Relaxed surfaces of InRbSr6Nb16O32 (Pm)

Miller indices refer to the conventional cell with roughly a = 5.1 Å, b = 5.9 Å, c = 25.8 Å, beta = 90.1°. A slab's termination, or an adsorbate's site, needn't be the most stable one. Unless it was free, the lattice is the bulk crystal's, which may come from another functional.

A (001) slab (1 In, 16 Nb, 32 O, 1 Rb and 6 Sr atoms), relaxed in r2SCAN with the first 38 atoms held:
56
Lattice="5.1027 0 0 0 5.8927 0 0 0 41.2524" pbc="T T F"
O 2.823 0 12.319
O 0.25 1.45 12.383
O 2.831 2.946 12.362
O 0.25 4.442 12.383
Sr 1.212 2.946 14.137
Sr 4.291 0 14.234
O 2.688 0 16.024
O 0.152 1.499 16.004
O 0.152 4.393 16.004
O 2.691 2.946 16.064
Nb 1.002 0 17.288
Nb 3.539 1.473 17.323
Nb 3.539 4.419 17.323
Nb 1.002 2.946 17.358
O 2.691 0 18.583
O 0.152 1.447 18.643
O 2.688 2.946 18.623
O 0.152 4.445 18.643
Sr 4.29 2.946 20.41
Sr 1.211 0 20.501
O 2.814 0 22.284
O 0.246 1.499 22.263
O 2.81 2.946 22.324
O 0.246 4.394 22.263
Nb 4.499 0 23.55
Nb 1.963 1.473 23.584
Nb 4.499 2.946 23.619
Nb 1.963 4.42 23.584
O 2.81 0 24.842
O 0.247 1.447 24.901
O 2.813 2.946 24.881
O 0.247 4.445 24.901
Sr 1.21 2.946 26.676
Sr 4.287 0 26.779
O 0.154 1.494 28.523
O 0.154 4.399 28.523
O 2.681 0 28.557
O 2.684 2.946 28.586
In 1.123 0 8.027
O 2.768 0 9.817
O 0.293 1.443 9.828
O 0.293 4.449 9.828
O 2.807 2.946 9.885
Nb 4.505 0 11.036
Nb 1.978 1.481 11.075
Nb 4.507 2.946 11.05
Nb 1.978 4.411 11.075
Nb 1.008 0 29.846
Nb 3.532 1.475 29.842
Nb 3.532 4.418 29.842
Nb 0.992 2.946 29.869
O 2.7 0 31.047
O 0.133 1.467 31.062
O 2.697 2.946 31.084
O 0.133 4.426 31.062
Rb 4.416 2.946 33.079

A (121) slab (5 In, 80 Nb, 160 O, 5 Rb and 30 Sr atoms), relaxed in r2SCAN with the first 102 atoms held:
280
Lattice="11.7845 0 0 4.243 25.9908 0 0 0 28.7831" pbc="T T F"
O 5.106 0.961 12.023
O 2.163 1.019 12.057
O 8.051 0.979 12.055
O 11.024 0.957 12.068
O 8.054 3.526 12.295
O 2.16 3.565 12.3
O 5.132 3.583 12.317
O 10.998 3.587 12.272
In 9.195 12.531 12.486
O 5.189 7.197 12.572
O 8.166 7.23 12.581
O 11.102 7.194 12.607
O 2.272 7.259 12.585
Sr 5.124 25.034 12.614
O 2.26 9.727 12.825
O 5.222 9.708 12.828
O 8.151 9.701 12.823
O 11.103 9.71 12.808
Nb 0.699 2.229 13.02
Nb 3.633 2.193 13.024
Nb 6.592 2.16 13.014
Nb 9.525 2.193 13.024
Sr 3.37 18.694 13.03
Sr 6.776 5.385 13.213
Nb 9.444 21.841 13.223
Nb 6.511 21.876 13.219
Nb 12.403 21.876 13.219
Nb 15.337 21.91 13.229
O 4.915 14.316 13.432
O 7.899 14.303 13.405
O 10.804 14.316 13.427
O 13.771 14.364 13.423
O 10.821 16.875 13.637
Sr 9.263 25.03 13.63
O 7.868 16.808 13.661
O 4.951 16.871 13.676
O 13.753 16.851 13.669
Rb 12.597 11.875 13.868
O 5.012 20.485 13.926
O 7.984 20.503 13.943
O 13.874 20.543 13.948
O 10.93 20.48 13.971
Sr 10.913 5.186 14.211
O 5.038 23.108 14.22
O 7.981 23.05 14.186
O 10.904 23.112 14.175
O 13.877 23.09 14.188
Nb 5.195 8.346 14.409
Nb 2.268 8.354 14.39
Nb 8.168 8.353 14.404
Nb 11.105 8.383 14.403
Nb 6.403 15.444 14.381
Nb 3.447 15.488 14.387
Nb 9.343 15.488 14.392
Nb 12.303 15.489 14.381
O 0.687 0.721 14.563
O 3.632 0.738 14.596
O 6.605 0.716 14.608
O 9.528 0.778 14.597
Sr 6.596 18.646 14.572
O 3.635 3.285 14.835
O 6.579 3.347 14.812
O 9.526 3.324 14.84
O 0.713 3.343 14.857
In 4.776 12.29 15.026
O 3.747 6.989 15.121
O 6.683 6.953 15.147
O 9.637 7.018 15.125
O 12.555 6.957 15.112
Sr 12.489 24.794 15.154
O 6.684 9.47 15.348
O 3.732 9.46 15.363
O 9.625 9.486 15.366
O 12.587 9.468 15.368
Nb 2.173 1.919 15.554
Nb 5.106 1.953 15.564
Nb 8.065 1.989 15.561
Nb 10.999 1.953 15.565
Sr 10.736 18.453 15.571
Sr 2.357 5.144 15.753
Nb 5.025 21.6 15.763
Nb 7.984 21.636 15.759
Nb 13.876 21.636 15.759
Nb 10.918 21.67 15.77
O 3.48 14.062 15.945
O 6.385 14.076 15.967
O 9.352 14.124 15.963
O 12.281 14.075 15.972
O 3.449 16.568 16.201
O 6.402 16.635 16.177
O 9.334 16.61 16.209
O 12.317 16.631 16.216
Sr 4.844 24.789 16.17
Rb 8.178 11.635 16.408
O 6.511 20.24 16.511
O 12.377 20.244 16.466
O 3.565 20.262 16.483
O 9.455 20.302 16.488
O 9.458 22.85 16.728
O 15.347 22.81 16.726
O 6.485 22.871 16.715
O 12.403 22.867 16.76
Sr 12.131 19.02 7.925
Nb 6.528 22.315 8.227
Nb 9.451 22.317 8.225
Nb 12.421 22.379 8.234
Nb 15.344 22.376 8.233
O 4.9 14.77 8.507
O 10.83 14.883 8.454
O 13.735 14.867 8.459
Rb 9.447 12.52 8.629
O 7.921 14.728 8.588
Sr 6.247 25.667 8.604
O 4.937 17.227 8.719
O 7.864 17.154 8.682
O 10.822 17.356 8.733
O 13.747 17.41 8.701
O 13.853 20.934 8.721
O 5.043 21 8.82
O 10.952 20.98 8.831
O 8.001 21.018 8.886
O 7.963 23.643 8.98
O 13.893 23.527 9.129
O 5.058 23.575 9.081
O 10.935 23.558 9.06
Sr 7.911 5.479 9.155
Nb 6.365 15.826 9.216
Nb 9.374 15.929 9.245
Nb 3.474 15.929 9.261
Nb 12.275 16.004 9.301
Nb 2.246 8.85 9.446
Nb 5.214 8.815 9.424
Nb 11.098 8.838 9.412
Nb 8.17 8.87 9.414
Sr 3.68 19.067 9.455
O 3.625 1.122 9.64
O 9.511 1.326 9.621
In 13.627 12.965 9.586
O 0.683 1.172 9.68
O 6.583 1.305 9.653
O 3.619 3.681 9.844
O 0.689 3.7 9.883
O 6.577 3.824 9.931
O 9.521 3.878 9.902
O 9.599 7.417 9.871
O 6.708 7.481 9.929
O 3.732 7.512 10
O 12.581 7.482 9.955
Sr 9.585 25.342 10.046
O 3.763 10.001 10.189
O 6.683 10.002 10.203
O 9.635 9.995 10.24
O 12.539 9.97 10.246
Sr 7.755 18.9 10.212
Nb 2.155 2.41 10.492
Nb 11.002 2.405 10.467
Nb 5.108 2.465 10.473
Nb 8.047 2.454 10.499
Sr 11.231 5.551 10.643
Nb 5.046 22.121 10.677
Nb 10.938 22.108 10.676
Nb 13.868 22.057 10.699
Nb 7.978 22.164 10.707
O 12.333 14.565 10.848
O 3.43 14.586 10.868
O 6.424 14.61 10.906
O 9.321 14.573 10.898
Sr 13.693 25.327 10.855
O 6.426 17.048 11.1
O 12.283 17.045 11.134
O 3.464 17.112 11.099
O 9.331 17.085 11.115
Rb 5.153 12.209 11.279
Sr 3.553 5.416 11.424
O 3.573 20.729 11.421
O 9.427 20.748 11.372
O 12.399 20.744 11.407
O 6.524 20.8 11.387
O 6.515 23.325 11.645
O 12.417 23.275 11.621
O 15.326 23.332 11.62
O 9.464 23.34 11.666
Nb 4.946 15.741 11.843
Nb 10.817 15.686 11.841
Nb 3.738 8.628 11.895
Nb 6.687 8.586 11.875
Nb 9.618 8.579 11.892
Nb 12.58 8.584 11.889
Nb 7.859 15.734 11.884
Nb 13.765 15.733 11.859
Sr 10.957 18.863 11.992
Sr 6.525 4.967 16.773
Nb 3.738 8.101 16.939
Nb 6.685 8.145 16.941
Nb 9.646 8.109 16.941
Nb 12.566 8.105 16.92
Nb 10.826 15.226 16.903
Nb 13.757 15.172 16.889
Nb 4.923 15.25 16.905
Nb 7.881 15.261 16.886
O 8.042 0.486 17.116
O 10.995 0.501 17.137
O 2.183 0.496 17.164
O 5.091 0.553 17.163
O 10.985 3.025 17.393
O 2.151 3.1 17.361
O 5.108 3.084 17.377
O 8.079 3.081 17.408
Sr 13.952 18.402 17.362
O 2.248 6.724 17.691
O 8.161 6.713 17.653
O 5.224 6.791 17.663
O 11.112 6.761 17.696
O 2.248 9.199 17.924
O 5.201 9.244 17.918
O 8.168 9.231 17.939
Sr 8.059 24.49 17.935
O 11.121 9.231 17.956
Nb 0.679 1.707 18.105
Nb 6.569 1.72 18.106
Nb 9.53 1.658 18.076
Nb 3.64 1.771 18.085
Sr 6.278 18.273 18.152
Nb 3.569 21.416 18.29
Nb 6.508 21.419 18.316
Nb 9.462 21.367 18.286
Nb 12.402 21.358 18.309
O 7.843 13.822 18.431
Sr 9.725 4.889 18.5
O 4.922 13.829 18.537
O 10.806 13.804 18.474
O 13.807 13.789 18.579
Sr 12.163 24.472 18.739
O 4.938 16.335 18.825
O 13.738 16.286 18.776
O 10.934 19.992 18.844
Rb 3.649 11.329 18.882
O 10.793 16.272 18.9
O 7.904 16.364 18.924
O 7.991 19.939 18.877
O 5.035 20.123 18.899
O 13.891 20.142 18.937
O 10.927 22.515 19.133
O 5.042 22.652 19.104
O 13.883 22.703 19.143
O 7.998 22.495 19.163
Sr 2.043 4.768 19.315
Nb 9.322 14.865 19.339
Nb 12.289 14.909 19.332
Nb 3.461 15.003 19.345
Nb 6.409 14.941 19.354
Nb 8.157 7.814 19.492
Nb 11.081 7.839 19.548
Nb 2.301 7.938 19.542
Nb 5.221 7.886 19.48
In 11.485 10.931 19.626
Sr 9.606 18.309 19.583
O 0.668 0.255 19.706
O 3.616 0.304 19.658
O 6.572 0.271 19.722
O 9.545 0.185 19.801
O 9.508 2.81 19.888
O 0.682 2.833 19.958
O 6.558 2.852 19.951
O 3.655 2.902 20.055
O 3.764 6.435 20.053
O 6.665 6.506 20.052
O 9.634 6.577 20.136
O 12.611 6.612 20.087
Sr 15.505 24.152 20.174
O 3.755 8.947 20.349
O 6.749 9.001 20.326
O 9.611 9.091 20.284
O 12.541 9.076 20.252
In 8.044 10.803 20.28
Nb 5.089 1.455 20.549
Nb 2.164 1.459 20.55
Nb 8.056 1.513 20.555
Nb 10.982 1.517 20.554
Sr 5.368 4.826 20.828

A (12-1) slab (5 In, 80 Nb, 160 O, 5 Rb and 30 Sr atoms), relaxed in r2SCAN with the first 122 atoms held:
280
Lattice="11.7845 0 0 -4.5949 26.0107 0 0 0 29.7383" pbc="T T F"
O 5.106 2.712 12.149
O 8.051 2.736 12.177
O 11.024 2.717 12.194
O 2.163 2.775 12.171
Sr -1.049 20.561 12.211
Sr 6.776 7.283 12.451
O -2.327 25.098 12.488
O 0.619 25.121 12.516
O 3.562 25.059 12.494
O 6.485 25.117 12.471
O 0.593 22.492 12.74
O 3.565 22.513 12.753
O 6.511 22.496 12.785
O -2.33 22.553 12.751
Nb 3.633 4.116 12.89
Nb 6.592 4.082 12.886
Nb 9.525 4.116 12.89
Nb 0.699 4.151 12.879
In 4.776 14.41 12.881
Nb 2.268 10.425 13.026
Nb 5.195 10.421 13.047
Nb 8.168 10.427 13.04
Nb -0.679 10.456 13.033
Sr 0.881 0.947 13.103
O 3.449 18.834 13.198
O -2.45 18.878 13.198
O 0.532 18.899 13.2
O 6.402 18.895 13.161
O 3.48 16.327 13.437
O -2.433 16.391 13.442
Sr -0.871 7.283 13.47
O 0.496 16.345 13.461
O 6.385 16.345 13.455
O 6.684 11.706 13.748
Sr 2.177 20.814 13.733
O 0.803 11.708 13.768
O 3.732 11.7 13.765
O 9.625 11.726 13.762
O 0.77 9.196 14.007
O 3.747 9.23 14.01
O 6.683 9.199 14.042
O 9.637 9.258 14.008
Sr 5.02 1.141 14.1
Nb 1.984 17.637 14.171
Nb -0.972 17.681 14.168
Nb 4.924 17.682 14.174
Nb 7.884 17.681 14.162
Nb 0.607 23.944 14.324
Nb -2.327 23.979 14.313
Nb 3.565 23.979 14.313
Nb 6.499 24.014 14.317
O 6.579 5.597 14.418
O 9.526 5.58 14.45
Rb 8.178 14.037 14.365
O 3.635 5.541 14.453
O 0.713 5.601 14.463
O 0.687 2.973 14.687
O 3.632 2.996 14.715
O 6.605 2.977 14.732
O 9.528 3.036 14.709
Sr 6.317 20.821 14.75
Sr 2.357 7.543 14.99
O -0.857 25.319 15.032
O 2.066 25.377 15.01
O 5.039 25.359 15.026
O -3.8 25.382 15.054
O -3.826 22.752 15.279
O -0.854 22.773 15.291
O 2.092 22.757 15.323
O 5.036 22.813 15.289
Nb 2.173 4.342 15.425
Nb 5.106 4.376 15.428
Nb 8.065 4.411 15.418
Nb 10.999 4.376 15.429
In 0.357 14.67 15.419
Sr 8.246 1.207 15.641
Nb 0.776 10.682 15.585
Nb 3.749 10.687 15.579
Nb 6.686 10.716 15.571
Nb 9.633 10.685 15.565
O -0.97 19.095 15.736
O 4.915 19.138 15.736
O 1.983 19.155 15.699
O 7.898 19.159 15.739
Sr 6.494 7.544 16.008
O -0.939 16.587 15.975
O 1.966 16.605 15.993
O 7.862 16.606 15.999
O 4.933 16.651 15.98
O -0.687 11.96 16.303
O 2.265 11.967 16.286
O 5.206 11.987 16.3
O 8.169 11.969 16.306
Sr -2.242 21.075 16.271
O -0.672 9.49 16.548
O 5.218 9.519 16.546
O 8.136 9.456 16.545
Sr 0.601 1.401 16.638
O 2.264 9.46 16.581
Nb -2.434 17.898 16.709
Nb 0.505 17.942 16.712
Nb 3.466 17.941 16.7
Nb 6.394 17.942 16.707
Rb 3.759 14.297 16.903
Nb -3.812 24.205 16.862
Nb -0.854 24.239 16.851
Nb 5.038 24.239 16.851
Nb 2.08 24.274 16.855
O -0.784 5.801 16.991
O 5.107 5.84 16.988
O 2.16 5.857 16.957
O 8.078 5.862 17.001
O 8.053 3.233 17.225
O 5.109 3.296 17.248
O 2.186 3.237 17.27
O 10.998 3.257 17.254
Sr 1.898 21.081 17.288
Sr 9.722 7.804 17.528
O -2.353 25.637 17.548
O 0.62 25.619 17.565
O 3.565 25.642 17.592
O 6.509 25.579 17.57
Nb -0.695 10.04 8.041
Nb 5.212 10.007 8.044
Nb 8.178 10.068 8.026
Nb 2.282 10.027 8.068
Sr 7.91 6.653 8.516
O 0.796 11.281 8.601
O 3.768 11.318 8.602
O 6.675 11.308 8.616
O 9.61 8.703 8.722
O 9.643 11.282 8.668
O 0.79 8.786 8.781
O 6.714 8.779 8.753
O 3.744 8.81 8.856
Sr 1.999 0.775 9.063
Nb 3.578 23.485 9.338
Nb 6.498 23.481 9.337
Nb -2.313 23.407 9.354
Nb 0.603 23.41 9.352
O 0.696 4.998 9.521
O 3.622 4.952 9.472
O 9.526 5.194 9.52
Rb 5.383 13.708 9.458
O 6.577 5.135 9.556
O 9.513 2.623 9.718
O 3.628 2.397 9.777
O 0.682 2.472 9.8
O 6.588 2.596 9.754
Sr 3.289 20.135 9.752
O -0.878 24.864 9.817
Sr -0.526 6.977 9.86
O -3.783 24.822 9.924
O 2.087 24.804 9.907
O 5.049 24.795 9.98
In -2.455 14.519 10.127
O 5.011 22.167 10.109
O -3.81 22.249 10.192
O 2.111 22.235 10.212
Nb 11.005 3.841 10.344
Nb 5.108 3.884 10.333
O -0.846 22.276 10.278
Nb 2.16 3.831 10.361
Nb 8.048 3.894 10.366
Sr 5.348 0.747 10.521
Nb 0.801 10.204 10.511
Nb 3.746 10.247 10.512
Nb 6.694 10.195 10.5
Nb 9.621 10.195 10.524
Sr 3.561 6.978 10.659
O 4.916 18.626 10.748
O 7.837 18.495 10.789
O 1.989 18.639 10.831
O -0.969 18.561 10.854
O 7.902 16.023 11.045
O -1.015 16.074 11.044
O 1.98 16.179 11.011
O 4.913 16.054 11.056
O -0.678 11.47 11.208
O 2.259 11.491 11.225
O 5.232 11.482 11.223
O 8.156 11.463 11.224
Sr 6.629 20.461 11.182
Sr 9.447 0.899 11.311
O 2.279 9.01 11.412
O 5.197 8.953 11.42
O 8.17 8.972 11.427
O -0.679 8.954 11.461
Nb 6.398 17.313 11.613
Nb -2.448 17.405 11.615
Nb 0.521 17.397 11.599
Nb 3.435 17.384 11.622
Rb 0.82 13.809 11.824
Nb -3.801 23.721 11.782
Nb 2.096 23.712 11.783
Nb 5.027 23.675 11.815
Nb -0.865 23.769 11.803
O -0.777 5.33 11.895
O 2.186 5.3 11.901
O 5.108 5.32 11.92
O 8.052 5.272 11.946
O -2.335 23.027 17.847
O 3.563 23.036 17.823
O 0.62 23.084 17.797
O 6.487 23.058 17.842
Nb 9.536 4.587 17.937
Nb 3.644 4.68 17.926
Nb 0.687 4.633 17.96
Nb 6.575 4.643 17.958
In 7.881 13.998 17.996
Nb 5.205 10.97 18.125
Nb 8.165 10.88 18.157
Nb -0.682 11.009 18.15
Nb 2.252 11.064 18.156
O -2.437 19.414 18.269
O 0.506 19.399 18.306
O 3.473 19.409 18.316
O 6.398 19.363 18.315
Sr 3.819 1.447 18.425
O -2.404 16.902 18.541
O 0.512 16.905 18.529
O 6.398 16.883 18.51
Sr 2.031 7.899 18.552
O 3.445 16.84 18.554
O 3.763 12.192 18.743
O 6.717 12.196 18.707
O 0.78 12.296 18.66
O 9.558 12.252 18.679
O 9.653 9.774 18.917
O 0.814 9.856 18.933
O 3.751 9.677 18.974
O 6.653 9.727 18.954
Sr 5.114 21.39 19.086
Sr 7.921 1.6 19.219
Nb 4.942 18.138 19.226
Nb 7.871 18.146 19.222
Nb -0.954 18.199 19.221
Nb 1.979 18.184 19.243
Nb -2.333 24.519 19.398
Nb 0.623 24.466 19.375
Nb 3.563 24.476 19.41
Nb 6.512 24.53 19.38
O 6.554 6.12 19.536
O 9.516 6.078 19.463
Rb -0.665 14.533 19.544
O 0.697 6.1 19.553
O 3.655 6.179 19.636
O 0.667 3.531 19.818
O 3.621 3.557 19.761
O 6.584 3.551 19.833
O 9.548 3.493 19.927
Sr -2.586 21.386 19.874
O -3.795 25.89 19.939
Sr 5.356 8.225 20.023
O -0.841 25.738 20.022
O 2.084 25.764 19.986
O 5.044 25.963 19.963
O -0.855 23.17 20.224
O 2.093 23.227 20.188
O -3.809 23.364 20.222
O 5.05 23.411 20.273
Nb -0.802 4.948 20.388
Nb 2.172 4.868 20.405
Nb 5.092 4.865 20.403
Nb 8.066 4.947 20.389
In 3.546 15.157 20.388
Sr 11.267 1.571 20.685
O 1.962 19.606 20.95
O 4.938 19.566 20.87
O 7.877 19.583 20.923
O -0.935 19.67 21
O 2.027 17.043 21.096
O 4.882 17.035 21.123
O -0.96 17.066 21.057
O 7.883 17.073 21.107
Sr 0.758 21.718 21.239
Nb -2.429 18.335 21.697
Nb 0.501 18.31 21.705
Nb 6.415 18.343 21.671
Nb 3.458 18.396 21.705

A (001) slab (2 In, 32 Nb, 64 O, 2 Rb and 12 Sr atoms), relaxed in r2SCAN with the first 76 atoms held:
112
Lattice="7.795 0 0 1.1144 7.7149 0 0 0 41.7751" pbc="T T F"
O 6.302 1.724 12.842
O 2.962 5.581 12.842
O 1.26 0.76 12.906
O 3.522 2.719 12.906
O 0.74 3.646 12.885
O 5.715 4.618 12.906
O 7.977 6.576 12.906
O 5.195 7.504 12.885
Sr 3.021 1.012 14.66
Sr 7.476 4.87 14.66
Sr 7.264 0.613 14.757
Sr 3.924 4.471 14.757
O 1.233 0.866 16.527
O 6.214 1.825 16.546
O 3.421 2.761 16.527
O 5.688 4.724 16.527
O 2.874 5.683 16.546
O 7.876 6.619 16.527
O 0.649 3.752 16.586
O 5.103 7.609 16.586
Nb 5.657 0.218 17.845
Nb 7.885 2.147 17.845
Nb 5.111 3.1 17.81
Nb 2.317 4.075 17.845
Nb 4.545 6.004 17.845
Nb 1.77 6.957 17.81
Nb 2.883 1.171 17.88
Nb 7.338 5.029 17.88
O 6.217 1.823 19.105
O 0.647 3.754 19.145
O 2.876 5.68 19.105
O 5.101 7.612 19.145
O 1.194 0.833 19.166
O 3.46 2.795 19.166
O 5.648 4.69 19.166
O 7.915 6.653 19.166
Sr 1.695 2.543 20.932
Sr 6.15 6.401 20.932
Sr 5.248 2.942 21.023
Sr 1.907 6.799 21.023
O 1.295 0.795 22.786
O 6.297 1.73 22.806
O 3.483 2.69 22.786
O 0.726 3.662 22.846
O 5.749 4.652 22.786
O 2.956 5.588 22.806
O 7.937 6.547 22.786
O 5.181 7.52 22.846
Nb 7.4 0.456 24.073
Nb 4.626 1.41 24.107
Nb 1.832 2.385 24.142
Nb 6.853 3.338 24.107
Nb 4.06 4.314 24.073
Nb 1.286 5.267 24.107
Nb 6.287 6.242 24.142
Nb 3.513 7.196 24.107
O 1.256 0.761 25.424
O 6.294 1.733 25.365
O 3.522 2.724 25.424
O 0.728 3.66 25.404
O 5.71 4.618 25.424
O 2.954 5.59 25.365
O 7.977 6.581 25.424
O 5.183 7.517 25.404
Sr 3.02 1.014 27.198
Sr 7.474 4.871 27.198
Sr 7.261 0.617 27.302
Sr 3.921 4.474 27.302
O 1.23 0.862 29.046
O 3.426 2.764 29.046
O 5.684 4.719 29.046
O 7.881 6.621 29.046
O 6.21 1.831 29.079
O 0.644 3.758 29.108
O 2.869 5.688 29.079
O 5.098 7.615 29.108
Rb 6.146 6.405 8.107
In 5.113 2.87 8.663
In 1.997 6.922 8.663
O 1.288 0.722 10.321
O 6.258 1.754 10.306
O 3.556 2.686 10.321
O 5.737 4.597 10.298
O 2.938 5.63 10.306
O 7.994 6.551 10.298
O 0.724 3.665 10.382
O 5.184 7.516 10.369
Nb 7.403 0.448 11.558
Nb 4.63 1.395 11.608
Nb 1.833 2.384 11.569
Nb 6.87 3.335 11.59
Nb 4.067 4.309 11.558
Nb 1.286 5.25 11.59
Nb 6.293 6.235 11.595
Nb 3.527 7.189 11.608
Nb 5.645 0.207 30.385
Nb 2.871 1.185 30.391
Nb 7.885 2.159 30.36
Nb 5.124 3.093 30.369
Nb 2.305 4.077 30.36
Nb 7.325 5.044 30.41
Nb 4.557 6.015 30.385
Nb 1.776 6.943 30.369
O 6.228 1.82 31.546
O 5.638 4.702 31.544
O 2.878 5.668 31.546
O 7.904 6.664 31.544
O 1.196 0.867 31.563
O 3.425 2.798 31.563
O 0.665 3.733 31.583
O 5.096 7.617 31.566
Rb 1.778 2.448 33.709

A (120) slab (4 In, 64 Nb, 128 O, 4 Rb and 24 Sr atoms), relaxed in r2SCAN with the first 96 atoms held:
224
Lattice="11.7845 0 0 -0.176 25.8753 0 0 0 25.408" pbc="T T F"
Sr 3.548 6.255 10.635
Sr 9.439 0.081 10.659
In 9.195 13.405 10.748
Sr 3.37 19.592 10.685
O 11.103 10.63 11.345
O 5.106 1.846 11.423
O 8.054 4.425 11.442
O 2.16 4.464 11.443
O 10.998 4.484 11.413
O 5.189 8.106 11.357
O 8.166 8.139 11.363
O 11.102 8.106 11.392
O 2.272 8.168 11.364
O 2.26 10.648 11.361
O 5.222 10.63 11.365
O 8.151 10.622 11.361
O 2.089 21.522 11.417
O 5.012 21.462 11.401
O 7.984 21.482 11.415
O 10.93 21.462 11.446
O 7.981 24.041 11.407
O 2.092 24.081 11.405
O 5.038 24.101 11.435
O 10.904 24.101 11.39
O 11.024 1.846 11.468
O 2.163 1.907 11.451
O 8.051 1.867 11.454
O 5.132 4.484 11.458
O 1.986 15.322 11.5
O 4.915 15.274 11.514
O 7.899 15.259 11.489
O 10.804 15.274 11.509
O 1.968 17.821 11.501
O 4.951 17.842 11.506
O 7.868 17.777 11.497
O 10.821 17.841 11.466
Sr 6.776 6.365 12.173
Rb 0.812 12.888 12.188
Sr 6.596 19.695 12.224
Sr 0.705 25.871 12.199
Nb 6.592 3.136 12.291
Nb 0.699 3.206 12.291
Nb 3.633 3.17 12.299
Nb 9.525 3.17 12.298
Nb 0.519 16.535 12.343
Nb 3.447 16.535 12.35
Nb 6.403 16.491 12.348
Nb 9.343 16.535 12.355
Nb 2.268 9.435 13.053
Nb 5.195 9.43 13.073
Nb 8.168 9.436 13.067
Nb 11.105 9.465 13.063
Nb 2.092 22.787 13.111
Nb 5.025 22.752 13.119
Nb 7.984 22.787 13.111
Nb 10.918 22.822 13.118
Sr 5.02 0.091 13.211
Sr 10.913 6.265 13.186
Sr 10.736 19.602 13.236
In 4.776 13.415 13.299
O 0.77 8.116 13.908
O 3.747 8.149 13.914
O 6.683 8.116 13.944
O 9.637 8.178 13.915
O 0.803 10.64 13.917
O 3.732 10.632 13.913
O 6.684 10.64 13.897
O 9.625 10.658 13.913
O 6.485 24.111 13.942
O 0.687 1.856 13.975
O 3.632 1.877 14.005
O 6.605 1.856 14.02
O 9.528 1.917 14.003
O 3.635 4.435 13.993
O 0.713 4.494 14.009
O 6.579 4.494 13.965
O 9.526 4.474 13.994
O 3.48 15.269 14.04
O 3.449 17.787 14.049
O 6.402 17.852 14.018
O 0.593 21.472 13.952
O 3.565 21.492 13.967
O 6.511 21.472 13.997
O 9.455 21.532 13.968
O 0.619 24.111 13.987
O 3.562 24.051 13.958
O 9.458 24.091 13.957
O 0.496 15.284 14.066
O 6.385 15.284 14.06
O 9.352 15.332 14.052
O 9.334 17.831 14.053
O 0.532 17.852 14.057
Sr 2.357 6.375 14.724
Rb 8.178 12.898 14.739
Sr 8.246 0.006 14.751
Sr 2.177 19.705 14.776
In 1.886 13.839 7.974
Sr 7.904 6.072 8.137
Nb 2.265 9.44 8.084
Nb 5.188 9.403 8.073
Nb 8.185 9.507 8.061
Nb 11.102 9.48 8.061
Nb 2.106 22.717 8.119
Nb 5.019 22.715 8.117
Nb 8 22.808 8.119
Nb 10.912 22.81 8.118
Sr 1.995 0.229 8.16
Sr 7.706 19.41 8.181
O 9.606 8.09 8.626
O 6.723 8.15 8.679
O 0.783 8.158 8.715
O 3.757 10.674 8.729
O 6.662 10.663 8.719
O 9.431 21.412 8.735
O 3.539 24.119 8.721
O 3.731 8.161 8.806
O 0.793 10.669 8.766
O 9.637 10.668 8.802
O 0.604 21.484 8.83
O 6.534 21.463 8.846
O 6.498 24.047 8.815
O 0.641 24.071 8.837
O 3.571 21.495 8.925
O 9.463 24.041 8.913
O 3.623 1.81 9.026
O 6.571 1.968 9.026
O 0.678 4.355 9.021
O 9.519 4.51 9.018
O 0.689 1.833 9.075
O 9.509 1.917 9.066
O 3.617 4.402 9.057
O 6.584 4.49 9.067
O 0.555 15.2 9.097
O 9.327 15.243 9.146
O 3.401 15.255 9.073
O 6.388 15.363 9.069
O 0.473 17.681 9.065
O 3.448 17.755 9.129
O 6.402 17.832 9.127
O 9.332 17.82 9.052
Sr 5.343 0.056 9.603
Sr 11.238 6.28 9.577
Rb 5.257 12.962 9.641
Sr 11.05 19.601 9.636
Nb 10.996 3.111 9.735
Nb 5.103 3.215 9.734
Nb 2.156 3.159 9.757
Nb 8.048 3.164 9.759
Nb 10.815 16.417 9.766
Nb 1.98 16.522 9.784
Nb 4.93 16.522 9.765
Nb 7.85 16.491 9.788
Nb 0.796 9.426 10.534
Nb 6.689 9.42 10.525
Nb 9.62 9.418 10.549
Nb 3.739 9.468 10.541
Nb 9.446 22.726 10.596
Nb 0.62 22.782 10.567
Nb 3.554 22.826 10.595
Nb 6.512 22.77 10.566
Nb 2.17 3.132 14.814
Nb 5.104 3.174 14.844
Nb 8.063 3.23 14.814
Nb 10.997 3.187 14.844
Nb 1.974 16.471 14.877
Nb 4.926 16.548 14.887
Nb 10.826 16.524 14.892
Nb 7.885 16.555 14.867
Nb 9.625 9.451 15.625
Nb 0.797 9.351 15.651
Nb 3.737 9.476 15.653
Nb 6.684 9.537 15.665
Nb 0.623 22.744 15.675
Nb 3.57 22.8 15.652
Nb 9.462 22.796 15.651
Nb 6.514 22.852 15.675
Sr 0.56 0.026 15.805
Sr 6.452 6.347 15.759
In 0.53 12.423 15.769
Sr 6.287 19.696 15.82
O 8.173 8.074 16.338
O 11.073 8.127 16.327
O 2.288 8.182 16.305
O 5.236 8.259 16.317
O 11.141 10.615 16.334
O 2.196 10.674 16.309
O 5.197 10.709 16.284
O 10.928 21.469 16.343
O 8.002 24.046 16.344
O 5.036 24.13 16.333
O 8.182 10.599 16.364
O 7.996 21.455 16.395
O 2.11 21.557 16.354
O 5.05 21.608 16.391
O 10.94 23.991 16.384
O 2.103 24.148 16.384
O 8.045 1.91 16.495
O 2.152 4.461 16.485
O 5.082 1.883 16.571
O 11.012 1.906 16.594
O 5.121 4.465 16.585
O 10.971 4.49 16.567
O 7.856 15.299 16.603
O 1.974 17.813 16.587
O 2.184 1.837 16.69
O 8.075 4.533 16.678
O 2.021 15.307 16.741
O 4.924 15.318 16.676
O 10.834 15.305 16.709
O 4.948 17.84 16.666
O 10.79 17.807 16.723
O 7.907 17.884 16.764
Rb 3.816 12.783 17.235
Nb 6.596 3.138 17.293
Nb 9.509 3.141 17.292
Nb 0.705 3.24 17.293
Nb 3.616 3.237 17.292
Sr 9.775 6.529 17.253
Nb 0.535 16.551 17.34
Nb 3.462 16.597 17.344
Sr 9.615 19.889 17.279
Sr 3.729 25.728 17.256
Nb 6.411 16.522 17.361
Nb 9.323 16.464 17.352
